Relaxed structures from a DFT study of CH3O adsorbed on Al/Sc-terminated Al3Sc(111)

They can include metastable forms and reference structures, such as a clean host or a free molecule. Learned potentials proposed many of the starting structures, and made any amorphous part.

A slab (Al48CH3OSc16), relaxed in rev-vdW-DF2 with the first 32 atoms held:
69
Lattice="11.5808 0 0 -5.7904 10.0292 0 0 0 22.5" pbc="T T F"
Sc 0 0 6
Al 2.895 0 6
Sc 5.79 0 6
Al 8.686 0 6
Al -1.448 2.507 6
Al 1.448 2.507 6
Al 4.343 2.507 6
Al 7.238 2.507 6
Sc -2.895 5.015 6
Al 0 5.015 6
Sc 2.895 5.015 6
Al 5.79 5.015 6
Al -4.343 7.522 6
Al -1.448 7.522 6
Al 1.448 7.522 6
Al 4.343 7.522 6
Al 1.448 0.836 8.364
Al 4.343 0.836 8.364
Al 7.238 0.836 8.364
Al 10.133 0.836 8.364
Sc 0 3.343 8.364
Al 2.895 3.343 8.364
Sc 5.79 3.343 8.364
Al 8.686 3.343 8.364
Al -1.448 5.85 8.364
Al 1.448 5.85 8.364
Al 4.343 5.85 8.364
Al 7.238 5.85 8.364
Sc -2.895 8.358 8.364
Al 0 8.358 8.364
Sc 2.895 8.358 8.364
Al 5.79 8.358 8.364
Sc 8.672 1.665 10.711
Al 1.447 4.165 10.724
Sc -0.002 6.687 10.73
Sc 5.778 6.683 10.707
Al -1.467 9.201 10.726
Al -0.011 1.709 10.781
Sc 2.888 1.671 10.751
Al 5.786 1.714 10.768
Al -1.426 4.166 10.798
Al 4.37 4.161 10.763
Al 7.214 4.17 10.773
Al -2.9 6.721 10.803
Al 2.893 6.716 10.761
Al -4.325 9.176 10.773
Al 1.465 9.181 10.758
Al 4.3 9.171 10.768
Sc 5.778 0.002 13.039
Sc 2.89 5.007 13.041
Sc 5.775 10.023 13.049
Sc 8.672 5.01 13.1
Al 10.127 2.483 13.21
Al 0.056 4.96 13.189
Al 5.769 4.987 13.248
Al 1.477 7.543 13.197
Al 4.312 7.524 13.249
Al 7.2 7.54 13.205
Al -1.459 7.602 13.193
Al 2.876 9.995 13.248
Al 1.411 2.517 13.286
Al 4.361 2.526 13.264
Al 7.211 2.506 13.262
Al -2.913 9.985 13.279
O -1.312 5.936 14.293
C -1.297 5.941 15.746
H -1.261 4.902 16.105
H -2.21 6.438 16.109
H -0.408 6.491 16.09

A slab (Al48CH3OSc16), relaxed in rev-vdW-DF2 with the first 32 atoms held:
69
Lattice="11.5808 0 0 -5.7904 10.0292 0 0 0 22.5" pbc="T T F"
Sc 0 0 6
Al 2.895 0 6
Sc 5.79 0 6
Al 8.686 0 6
Al -1.448 2.507 6
Al 1.448 2.507 6
Al 4.343 2.507 6
Al 7.238 2.507 6
Sc -2.895 5.015 6
Al 0 5.015 6
Sc 2.895 5.015 6
Al 5.79 5.015 6
Al -4.343 7.522 6
Al -1.448 7.522 6
Al 1.448 7.522 6
Al 4.343 7.522 6
Al 1.448 0.836 8.364
Al 4.343 0.836 8.364
Al 7.238 0.836 8.364
Al 10.133 0.836 8.364
Sc 0 3.343 8.364
Al 2.895 3.343 8.364
Sc 5.79 3.343 8.364
Al 8.686 3.343 8.364
Al -1.448 5.85 8.364
Al 1.448 5.85 8.364
Al 4.343 5.85 8.364
Al 7.238 5.85 8.364
Sc -2.895 8.358 8.364
Al 0 8.358 8.364
Sc 2.895 8.358 8.364
Al 5.79 8.358 8.364
Sc 2.894 1.686 10.711
Sc 8.682 1.683 10.707
Al -2.883 6.693 10.724
Al 2.879 6.698 10.726
Sc 5.789 6.687 10.729
Al -0.005 1.695 10.774
Al 5.788 1.72 10.768
Al -1.419 4.164 10.764
Al 1.409 4.161 10.769
Al 4.362 4.17 10.758
Al 7.211 4.166 10.761
Sc -0.003 6.692 10.751
Al -4.321 9.181 10.798
Al -1.486 9.184 10.781
Al 1.472 9.186 10.774
Al 4.31 9.18 10.804
Sc 5.788 0.017 13.05
Sc -2.89 5.022 13.041
Sc 2.886 5.023 13.04
Sc -0.002 0.011 13.102
Al 2.913 0.016 13.21
Al 8.651 0.022 13.205
Al -1.434 2.538 13.249
Al 4.362 2.541 13.249
Al 7.222 2.532 13.25
Al 5.786 4.977 13.195
Al -4.267 7.499 13.186
Al 4.268 7.489 13.192
Al 1.436 2.53 13.263
Al -0.007 4.989 13.265
Al -1.474 7.548 13.286
Al 1.476 7.559 13.279
O 5.787 8.193 14.295
C 5.792 8.166 15.748
H 5.803 7.118 16.084
H -4.891 8.687 16.11
H 4.886 8.67 16.117
